Relaxed crystal structures

FeNi3B2 (Fmm2), relaxed in r2SCAN:
{"group": "Fmm2", "cell": {"a": 4.16, "b": 7.195, "c": 7.001}, "sites": [["Fe", "4a", 0, 0, 0.167], ["Ni", "4a", 0, 0, 0.8356], ["Ni", "8c", 0, 0.3334, 0.0032], ["B", "8b", 0.25, 0.25, 0.2541]]}

FeNi2BeB2 (Fmm2), relaxed in r2SCAN:
{"group": "Fmm2", "cell": {"a": 4.071, "b": 7.193, "c": 6.806}, "sites": [["Fe", "4a", 0, 0, 0.167], ["Be", "4a", 0, 0, 0.8315], ["Ni", "8c", 0, 0.3356, -0.0026], ["B", "8b", 0.25, 0.25, 0.2446]]}

Ni3BeB2 (Fmm2), relaxed in r2SCAN:
{"group": "Fmm2", "cell": {"a": 4.004, "b": 7.203, "c": 6.788}, "sites": [["Ni", "4a", 0, 0, 0.167], ["Be", "4a", 0, 0, 0.8332], ["Ni", "8c", 0, 0.3372, -0.0044], ["B", "8b", 0.25, 0.25, 0.2437]]}

Mn2FeNiB2 (Fmm2), relaxed in r2SCAN:
{"group": "Fmm2", "cell": {"a": 4.193, "b": 7.109, "c": 7.204}, "sites": [["Fe", "4a", 0, 0, 0.167], ["Ni", "4a", 0, 0, 0.8357], ["Mn", "8c", 0, 0.3361, 0.005], ["B", "8b", 0.25, 0.25, 0.2549]]}

FeNi3B2 (Fmm2), relaxed in revTPSS:
{"group": "Fmm2", "cell": {"a": 4.158, "b": 7.055, "c": 6.995}, "sites": [["Fe", "4a", 0, 0, 0.167], ["Ni", "4a", 0, 0, 0.835], ["Ni", "8c", 0, 0.3326, -0.0013], ["B", "8b", 0.25, 0.25, 0.2485]]}

MnFeNi2B4 (Pmm2), relaxed in r2SCAN:
{"group": "Pmm2", "cell": {"a": 2.954, "b": 2.954, "c": 7.368}, "sites": [["Ni", "1a", 0, 0, 0.146], ["Ni", "1b", 0, 0.5, 0.8654], ["Mn", "1d", 0.5, 0.5, 0.3605], ["Fe", "1c", 0.5, 0, 0.6544], ["B", "1c", 0.5, 0, 0.9351], ["B", "1d", 0.5, 0.5, 0.0761], ["B", "1a", 0, 0, 0.4393], ["B", "1b", 0, 0.5, 0.5796]]}

MnFeNi2B3 (Pnma), relaxed in r2SCAN:
{"group": "Pnma", "cell": {"a": 12.072, "b": 2.972, "c": 6.703}, "sites": [["Ni", "4c", 0.1475, 0.25, 0.9864], ["Fe", "4c", 0.4546, 0.25, 0.7482], ["Ni", "4c", 0.2018, 0.25, 0.376], ["Mn", "4c", 0.37, 0.25, 0.1593], ["B", "4c", 0.4772, 0.25, 0.4381], ["B", "4c", 0.0376, 0.25, 0.4759], ["B", "4c", 0.2732, 0.25, 0.6694]]}

VFeNi2B3 (Pnma), relaxed in r2SCAN:
{"group": "Pnma", "cell": {"a": 12.069, "b": 2.961, "c": 6.79}, "sites": [["Ni", "4c", 0.1507, 0.25, 0.9921], ["Fe", "4c", 0.456, 0.25, 0.7451], ["Ni", "4c", 0.2009, 0.25, 0.3738], ["V", "4c", 0.3688, 0.25, 0.1567], ["B", "4c", 0.476, 0.25, 0.4378], ["B", "4c", 0.0372, 0.25, 0.4801], ["B", "4c", 0.2733, 0.25, 0.6688]]}

MnFeCoNiB4 (Pmm2), relaxed in r2SCAN:
{"group": "Pmm2", "cell": {"a": 2.925, "b": 2.959, "c": 7.359}, "sites": [["Co", "1a", 0, 0, 0.147], ["Fe", "1b", 0, 0.5, 0.8656], ["Mn", "1d", 0.5, 0.5, 0.3673], ["Ni", "1c", 0.5, 0, 0.6546], ["B", "1c", 0.5, 0, 0.9407], ["B", "1d", 0.5, 0.5, 0.0778], ["B", "1a", 0, 0, 0.4371], ["B", "1b", 0, 0.5, 0.5835]]}

MnFeCoNiB4 (Pm), relaxed in r2SCAN:
{"group": "Pm", "cell": {"a": 5.457, "b": 2.956, "c": 3.971, "beta": 89.32}, "sites": [["Co", "1a", 0.177, 0, 0.123], ["Mn", "1b", 0.3231, 0.5, 0.6308], ["Fe", "1b", 0.8241, 0.5, 0.8824], ["Ni", "1a", 0.6831, 0, 0.3878], ["B", "1a", 0.0374, 0, 0.6193], ["B", "1b", 0.4634, 0.5, 0.1306], ["B", "1b", 0.9688, 0.5, 0.3764], ["B", "1a", 0.5334, 0, 0.8996]]}

CrFeNi2B4 (Pmm2), relaxed in r2SCAN:
{"group": "Pmm2", "cell": {"a": 2.941, "b": 2.954, "c": 7.412}, "sites": [["Ni", "1a", 0, 0, 0.146], ["Fe", "1b", 0, 0.5, 0.8621], ["Cr", "1d", 0.5, 0.5, 0.3651], ["Ni", "1c", 0.5, 0, 0.6493], ["B", "1c", 0.5, 0, 0.9357], ["B", "1d", 0.5, 0.5, 0.0755], ["B", "1a", 0, 0, 0.4362], ["B", "1b", 0, 0.5, 0.5757]]}

MnFeNi2B4 (Pmm2), relaxed in r2SCAN:
{"group": "Pmm2", "cell": {"a": 2.95, "b": 2.94, "c": 7.467}, "sites": [["Fe", "1a", 0, 0, 0.146], ["Ni", "1b", 0, 0.5, 0.8562], ["Mn", "1d", 0.5, 0.5, 0.3619], ["Ni", "1c", 0.5, 0, 0.655], ["B", "1c", 0.5, 0, 0.933], ["B", "1d", 0.5, 0.5, 0.0683], ["B", "1a", 0, 0, 0.4405], ["B", "1b", 0, 0.5, 0.5769]]}

MnFeNi2B3 (Pnma), relaxed in r2SCAN:
{"group": "Pnma", "cell": {"a": 11.946, "b": 2.949, "c": 6.777}, "sites": [["Ni", "4c", 0.1525, 0.25, 0.9993], ["Mn", "4c", 0.4543, 0.25, 0.7507], ["Ni", "4c", 0.1997, 0.25, 0.3768], ["Fe", "4c", 0.3725, 0.25, 0.169], ["B", "4c", 0.4757, 0.25, 0.4416], ["B", "4c", 0.0376, 0.25, 0.4765], ["B", "4c", 0.2634, 0.25, 0.6774]]}

MnFeNi2B4 (Imm2), relaxed in r2SCAN:
{"group": "Imm2", "cell": {"a": 2.931, "b": 2.957, "c": 14.899}, "sites": [["Fe", "2a", 0, 0, 0.073], ["Mn", "2a", 0, 0, 0.68], ["Ni", "2b", 0, 0.5, 0.9279], ["Ni", "2b", 0, 0.5, 0.3266], ["B", "2b", 0, 0.5, 0.4659], ["B", "2a", 0, 0, 0.5336], ["B", "2a", 0, 0, 0.2198], ["B", "2b", 0, 0.5, 0.7876]]}

MnFeNi2B4 (Pm), relaxed in r2SCAN:
{"group": "Pm", "cell": {"a": 5.425, "b": 2.96, "c": 4.015, "beta": 90.08}, "sites": [["Fe", "1a", 0.177, 0, 0.123], ["Mn", "1b", 0.3026, 0.5, 0.621], ["Ni", "1b", 0.8116, 0.5, 0.8772], ["Ni", "1a", 0.6601, 0, 0.3754], ["B", "1a", 0.0169, 0, 0.6115], ["B", "1b", 0.4578, 0.5, 0.1115], ["B", "1b", 0.9481, 0.5, 0.3771], ["B", "1a", 0.5252, 0, 0.8781]]}
